Relaxed structures from a DFT study of an O vacancy near the interface of monoclinic HfO2(001) on amorphous SiO2

They can include metastable forms and reference structures, such as a clean host or a free molecule. Learned potentials proposed many of the starting structures, and made any amorphous part.

A periodic cell (Hf100O355Si78), relaxed in HSE06:
533
Lattice="11.5873 11.5557 0 -11.3424 11.5557 0 0 0 26.6217" pbc="T T T"
O -0.964 1.831 0.11
O 0.534 4.081 0.054
O 2.877 8.642 0.081
O -3.522 8.839 0.107
O 7.948 8.841 0.113
O -8.007 11.325 0.101
O 3.459 11.325 0.093
O -0.838 13.382 0.105
O 0.659 15.635 0.055
O 3.003 20.202 0.093
O 1.175 6.738 0.206
O 1.307 18.294 0.214
O -5.188 15.708 0.311
O 6.279 15.711 0.312
O -1.824 5.296 0.53
O 0.592 9.308 0.502
O -8.558 13.855 0.516
O 2.909 13.853 0.513
O -1.69 16.848 0.542
O 0.715 20.867 0.517
O -3.881 11.818 0.615
O 7.581 11.818 0.62
Hf -5.77 11.408 0.676
Hf 5.692 11.409 0.679
O -6.008 7.024 0.759
O 5.452 7.024 0.762
Hf 3.671 18.342 0.948
Hf 3.544 6.786 0.954
Hf -1.463 9.017 0.97
Hf -1.34 20.574 0.98
Hf 0.787 2.235 1.226
Hf 0.911 13.789 1.223
Hf -3.586 16.048 1.248
Hf -3.708 4.492 1.251
Hf 9.247 12.349 1.41
Hf -2.216 12.35 1.407
Hf -6.617 14.751 1.393
Hf 4.848 14.752 1.39
Hf 2.406 10.098 1.547
Hf 0.131 5.59 1.585
Hf -9.056 10.101 1.558
Hf 0.258 17.143 1.591
Hf -4.642 7.998 1.679
Hf 6.822 7.996 1.679
O 3.618 4.905 1.765
O -10.143 11.875 1.786
O 1.321 11.872 1.779
O -3.028 14.247 1.815
O 8.435 14.246 1.817
O 3.74 16.462 1.761
O -5.609 9.739 1.891
O 5.857 9.737 1.891
O -0.834 7.357 2.006
O -0.708 18.912 2.012
O -1.337 10.695 2.394
O 10.128 10.695 2.402
O -5.871 13.007 2.364
O 5.593 13.008 2.361
O 0.91 3.78 2.546
O -3.72 6.172 2.464
O 1.034 15.333 2.545
O -3.597 17.726 2.463
O -8.179 8.359 2.57
O 3.285 8.362 2.563
O -0.64 1.749 2.743
O -2.847 8.672 2.722
O 8.619 8.671 2.723
O -0.517 13.303 2.74
O 1.679 6.275 2.821
O -7.611 10.963 2.794
O 3.854 10.964 2.784
O -5.036 15.578 2.827
O 6.427 15.579 2.828
O 1.802 17.828 2.828
O -1.135 5.121 3.232
O -7.799 14.411 3.231
O 3.667 14.411 3.227
O -1.009 16.676 3.237
O 1.246 9.738 3.265
O -3.199 12.116 3.281
O 8.266 12.117 3.285
O 1.371 21.296 3.274
O -5.577 7.585 3.491
O 5.889 7.585 3.493
Hf 2.622 4.621 3.698
Hf -1.969 6.972 3.712
Hf 4.836 9.354 3.746
Hf -11.126 11.559 3.658
Hf 0.339 11.558 3.653
Hf -4.197 13.849 3.688
Hf 7.269 13.851 3.689
Hf 2.746 16.176 3.699
Hf -1.845 18.527 3.713
Hf -6.627 9.352 3.751
Hf -7.372 12.612 4.035
Hf 4.092 12.611 4.03
Hf 1.768 7.936 4.131
Hf -2.798 10.305 4.099
Hf 8.666 10.304 4.102
Hf 1.893 19.49 4.135
Hf -0.605 3.357 4.16
Hf -5.148 5.694 4.178
Hf -0.482 14.91 4.16
Hf -5.026 17.249 4.177
O -9.405 12.346 4.418
O 2.059 12.346 4.413
O -2.608 3.043 4.51
O 4.322 5.394 4.481
O -4.808 10.03 4.465
O 6.655 10.034 4.46
O -2.486 14.593 4.512
O 4.446 16.948 4.484
O -0.238 7.562 4.569
O -0.114 19.118 4.571
O -0.921 10.559 5.045
O 10.545 10.559 5.049
O -5.48 12.877 5.036
O 5.984 12.877 5.034
O 1.307 3.641 5.106
O -3.247 5.936 5.118
O 1.429 15.197 5.103
O -3.125 17.491 5.119
O -7.821 8.255 5.162
O 3.641 8.256 5.157
O -0.309 1.471 5.342
O 4.378 10.725 5.349
O -0.187 13.025 5.341
O 2.067 6.08 5.416
O -2.509 8.389 5.377
O -7.082 10.724 5.356
O -4.737 15.338 5.384
O 6.729 15.338 5.387
O 2.191 17.634 5.417
O -2.387 19.944 5.374
O 1.362 8.977 5.918
O -3.184 11.308 5.922
O 8.281 11.304 5.925
O -7.747 13.604 5.904
O 3.718 13.605 5.901
O 1.487 20.53 5.923
O -0.966 4.387 5.96
O -0.844 15.939 5.96
O -5.507 6.6 6.051
O 5.957 6.596 6.051
Hf 1.595 1.741 6.29
Hf -2.982 4.06 6.347
Hf -0.611 8.624 6.346
Hf -5.18 10.964 6.299
Hf 6.282 10.966 6.295
Hf 1.718 13.295 6.287
Hf -2.86 15.614 6.346
Hf -0.488 20.179 6.345
Hf 3.929 6.362 6.376
Hf 4.053 17.917 6.378
Hf 3.104 9.66 6.746
Hf -1.438 11.977 6.714
Hf 10.027 11.978 6.714
Hf -6.025 14.313 6.718
Hf 5.44 14.311 6.717
Hf 0.774 5.068 6.793
Hf -3.764 7.354 6.795
Hf -8.357 9.658 6.751
Hf 0.896 16.621 6.79
Hf -3.642 18.909 6.791
O -9.323 11.45 7.05
O 2.134 11.448 7.046
O 4.36 4.535 7.139
O -4.743 9.132 7.115
O 6.716 9.129 7.101
O -2.367 13.796 7.142
O 9.093 13.795 7.134
O 4.49 16.092 7.143
O -0.15 6.859 7.24
O -0.029 18.411 7.236
O -0.588 10.282 7.646
O -0.465 21.836 7.646
O 1.651 3.356 7.721
O -5.138 12.608 7.659
O 6.329 12.609 7.657
O 1.771 14.911 7.714
O -2.894 5.66 7.767
O -7.464 7.959 7.771
O 3.998 7.963 7.765
O -2.772 17.213 7.77
O -6.68 10.517 7.94
O 4.784 10.522 7.93
O 0.105 1.29 7.957
O 2.448 5.919 8.043
O -2.11 8.197 8.043
O 0.223 12.844 7.956
O -4.323 15.182 7.986
O 7.145 15.182 7.992
O 2.571 17.473 8.039
O -1.987 19.75 8.034
O 2.004 9.303 8.508
O -2.525 11.634 8.518
O 8.948 11.639 8.518
O -7.064 13.99 8.538
O 4.4 13.988 8.536
O 2.132 20.859 8.512
O -0.306 4.71 8.623
O -0.191 16.26 8.621
O -4.798 7.038 8.682
O 6.668 7.04 8.677
Hf 5.667 8.81 8.937
Hf -10.375 11.115 8.882
Hf 1.081 11.112 8.883
Hf -3.437 13.426 8.9
Hf 8.033 13.429 8.902
Hf 3.321 4.21 8.976
Hf -5.795 8.809 8.951
Hf 3.443 15.762 8.971
Hf -1.234 6.514 9.073
Hf -1.111 18.067 9.066
Hf -6.651 12.153 9.286
Hf 4.821 12.154 9.286
Hf 0.161 2.895 9.383
Hf -4.362 5.207 9.433
Hf -2.095 9.836 9.371
Hf 9.379 9.835 9.358
Hf 0.273 14.446 9.379
Hf -4.244 16.764 9.43
Hf 2.486 7.557 9.456
Hf 2.615 19.11 9.455
O 7.392 9.537 9.728
O -8.642 11.814 9.679
O 2.823 11.814 9.668
O -4.078 9.536 9.753
O -6.25 16.467 9.845
O -1.827 2.439 9.87
O 0.523 7.109 9.93
O -1.711 13.976 9.889
O 5.221 16.448 9.859
O 0.65 18.661 9.916
O -0.223 10.143 10.21
O -0.087 21.693 10.203
O 2.023 3.183 10.323
O -4.764 12.395 10.255
O 6.708 12.399 10.252
O 2.136 14.733 10.304
O -2.502 5.371 10.385
O -7.039 7.737 10.395
O 4.422 7.744 10.386
O -2.383 16.93 10.399
O -6.331 10.23 10.528
O 5.139 10.23 10.51
O -4.014 14.845 10.514
O 7.459 14.847 10.531
O 0.468 0.997 10.563
O 2.831 5.605 10.639
O 0.579 12.548 10.559
O 2.958 17.15 10.627
O -1.776 7.914 10.745
O -1.648 19.465 10.729
O 2.107 8.836 11.11
O 8.971 10.952 11.136
O -7.038 13.18 11.056
O 4.439 13.178 11.065
O 2.233 20.388 11.111
O -2.509 10.97 11.151
O -0.214 3.871 11.259
O -0.099 15.418 11.257
O -4.747 6.126 11.519
Hf -9.021 12.773 11.548
Hf 2.439 12.764 11.528
O -4.628 17.676 11.512
Hf -2.251 3.627 11.584
Hf 4.71 5.926 11.62
Hf -4.412 10.469 11.626
Hf 7.065 10.455 11.601
Hf -2.139 15.182 11.587
Hf 4.836 17.473 11.62
Hf 0.111 8.257 11.718
Hf 0.237 19.799 11.707
Hf 10.756 11.531 11.838
Hf -5.228 13.756 11.777
Hf 6.251 13.752 11.793
Hf -7.617 9.462 11.91
Hf 3.853 9.465 11.895
Hf -0.73 11.556 11.856
Hf 1.55 4.598 12.04
Hf 1.671 16.14 12.023
O 3.022 11.138 12.343
Hf -3.059 7.042 12.401
O -3.947 8.77 12.396
O 7.527 8.755 12.374
O -8.445 11.139 12.352
O -6.352 15.417 12.433
Hf -2.929 18.583 12.384
O 5.139 15.413 12.484
O 1.585 18.402 12.543
O 1.463 6.869 12.575
O -0.455 9.85 12.709
O -0.336 21.383 12.704
O 9.76 13.202 12.8
O 2.667 14.445 12.844
O 2.535 2.911 12.893
O 7.327 12.225 12.875
O -4.171 12.255 12.908
O -1.746 13.213 12.873
O -7.471 7.695 13.002
O 4.006 7.701 12.991
O 7.74 14.623 13.039
O -3.765 14.662 13.013
O -2.127 4.959 13.072
O -6.017 10.514 13.111
O 5.455 10.508 13.078
O -1.992 16.49 13.092
O -0.981 7.079 13.189
O -10.649 12.195 13.169
O 0.816 12.221 13.155
O -0.852 18.614 13.173
O 3.286 5.383 13.284
O 3.409 16.925 13.258
Si -7.329 14.698 13.539
Si 4.121 14.673 13.538
Si 2.718 6.879 13.591
O -6.626 13.149 13.57
O 4.903 13.161 13.592
Si 8.371 13.256 13.644
Si 2.829 18.412 13.572
O 0.46 4.782 13.654
Si -3.158 13.315 13.687
O 0.599 16.325 13.652
Si -0.892 5.582 13.935
Si -0.752 17.126 13.938
Si -6.365 11.621 14.242
Si 5.152 11.613 14.222
O 1.601 9.828 14.269
O 1.706 21.341 14.258
O -3.386 6.933 14.383
O -3.257 18.476 14.365
Si -10.646 11.251 14.471
Si 0.831 11.29 14.467
O -7.173 15.149 15.038
O 2.384 18.907 15.045
O 2.307 7.412 15.063
O -7.571 11.004 15.087
O -0.676 11.034 15.052
O 10.771 11.002 15.051
O 3.918 11.061 15.062
O 4.032 15.077 15.054
O 8.318 13.229 15.267
O -3.325 13.409 15.309
O 6.253 11.805 15.372
O -5.316 11.917 15.424
O -1.09 5.351 15.527
Si 1.622 8.805 15.539
O -2.487 9.121 15.542
O -0.928 16.92 15.539
Si 1.693 20.297 15.511
O 8.931 9.117 15.56
O -9.845 11.896 15.745
O 1.637 11.963 15.722
Si -3.209 7.673 15.785
Si -3.107 19.207 15.773
O 0.143 20.158 15.913
O 0.079 8.659 15.969
Si -1.103 9.785 16.002
Si -1.009 21.311 15.998
Si 7.007 12.933 16.228
Si -8.593 11.031 16.322
Si 2.907 11.13 16.299
Si -4.667 13.132 16.271
O 6.782 7.82 16.427
O 6.128 14.292 16.442
O -4.652 7.87 16.456
Si -6.515 14.939 16.501
Si 4.741 15.147 16.489
O -9.049 9.504 16.667
O 2.476 9.599 16.676
O 4.91 16.724 16.776
O -2.372 6.923 16.984
O -6.379 16.487 16.991
O -2.281 18.452 16.976
Si -1.182 5.837 17.061
Si -1.064 17.399 17.073
O -7.726 14.287 17.359
O 0.229 6.493 17.508
O -1.226 10.344 17.492
O 10.256 10.289 17.502
O 3.665 14.536 17.515
O 4.607 7.564 17.638
O -6.864 7.733 17.649
O -7.99 11.707 17.645
O 3.544 11.888 17.559
O 0.311 18.102 17.555
O 7.311 12.295 17.679
O -4.328 12.491 17.735
Si 6.077 8.258 17.791
Si -5.364 8.361 17.799
O 6.279 9.853 17.884
O -5.14 9.954 17.85
Si 4.352 17.729 17.924
Si 4.261 6.01 17.994
O 2.668 5.886 18.137
O 2.776 17.568 18.139
O -1.445 4.696 18.221
O -1.31 16.247 18.231
Si -8.263 13.143 18.346
Si 3.212 13.256 18.368
O 1.508 1.707 18.669
Si 1.243 6.33 18.747
Si 7.017 11.045 18.698
Si -4.474 11.161 18.699
O 1.639 13.278 18.693
Si 1.347 17.928 18.774
Si -1.406 10.622 19.053
Si 10.064 10.577 19.063
O 6.652 7.674 19.204
O -4.813 7.762 19.216
O 5.138 17.249 19.248
O 8.463 10.662 19.342
O -3.006 10.8 19.306
O 4.948 5.662 19.407
O 10.856 11.933 19.419
O -0.589 11.952 19.433
O 1.322 7.714 19.568
O 1.452 19.282 19.625
Si -0.747 4.383 19.683
O 0.659 5.185 19.725
O -7.376 13.261 19.673
O 4.112 13.283 19.689
Si -0.613 15.946 19.697
O 0.795 16.747 19.727
Si 0.386 1.466 19.82
Si 0.525 13.034 19.846
O -0.73 9.407 19.9
O -5.528 11.373 19.905
O 5.957 11.378 19.866
O -0.592 20.95 19.935
O -0.44 2.834 19.963
O -0.299 14.401 20
Si 6.157 6.444 20.122
Si -5.306 6.477 20.063
O -4.061 5.503 20.324
O 1.817 10.114 20.425
O -3.94 17.018 20.355
Si 0.719 8.909 20.455
O -9.64 10.125 20.461
Si 0.853 20.477 20.501
Si -6.536 12.346 20.697
Si 4.949 12.333 20.679
O -1.664 4.853 20.932
O -1.531 16.418 20.946
O 1.321 12.546 21.191
O -10.166 12.557 21.178
O -6 6.839 21.491
O 3.806 11.527 21.534
O -5.528 13.299 21.506
O 5.956 13.267 21.514
Si -3.131 5.022 21.552
O 5.529 6.863 21.563
Si -9.278 11.245 21.587
Si 2.202 11.217 21.562
O -7.677 11.564 21.575
Si -2.996 16.558 21.579
O 0.549 8.465 22.012
O -6.09 15.78 22.014
O 5.345 15.758 21.973
O 7.863 15.158 22.126
O 0.68 20.032 22.053
O -3.578 15.133 22.154
Si -5.088 14.564 22.381
Si 6.366 14.562 22.362
Si 5.057 5.72 22.61
Si 5.158 17.259 22.561
O -3.157 6.186 22.701
O -3.035 17.718 22.732
O -9.768 10.619 23.021
O 1.721 10.581 22.994
O 3.554 5.84 23.12
O 3.668 17.384 23.105
Si 0.746 9.31 23.379
Si 0.866 20.888 23.41
O -5.458 5.828 23.847
O -0.687 9.799 23.922
O -5.281 14.022 23.904
O 6.18 14.042 23.894
O -5.336 17.387 23.911
Si -4.068 6.601 23.993
Si -3.939 18.153 24.022
O -0.573 21.357 23.95
O -4.347 8.162 24.257
O 7.137 8.164 24.264
O -1.194 12.242 24.328
O 10.265 12.247 24.336
O -0.22 2.974 24.422
O 1.705 4.677 24.355
O -0.097 14.529 24.421
O 1.829 16.236 24.361
O -3.176 10.4 24.487
O 8.282 10.415 24.5
Si 3.214 5.169 24.563
O 1.329 8.396 24.58
O -7.81 12.979 24.593
O 3.658 12.986 24.588
Si 3.339 16.731 24.559
O 1.46 19.971 24.6
O -0.759 5.487 24.761
Si -1.646 10.75 24.788
Si 9.81 10.76 24.804
O -0.636 17.042 24.768
Si -6.535 13.981 24.9
Si 4.932 13.989 24.897
O -7.207 15.436 24.922
O 4.258 15.444 24.93
Si 0.333 4.351 25.067
Si 0.458 15.905 25.069
Si -0.364 1.604 25.214
Si -0.239 13.155 25.209
O -3.32 6.021 25.312
Si -4.183 9.41 25.292
Si 7.283 9.413 25.3
O -3.193 17.581 25.345
O 3.442 6.202 25.723
O -5.51 10.199 25.713
O 5.951 10.193 25.72
O -10.207 12.626 25.684
O 1.262 12.624 25.677
O 3.571 17.772 25.71
Si -1.779 6.205 25.779
Si -1.646 17.761 25.795
O -1.323 7.711 26.009
Si -8.571 12.649 25.988
Si 2.896 12.65 25.981
O -1.189 19.267 26.02
Si 1.38 8.214 26.181
Si 1.505 19.775 26.197
O -1.484 10.749 26.405
O 9.977 10.758 26.42
O -6.132 13.384 26.372
O 5.336 13.387 26.367
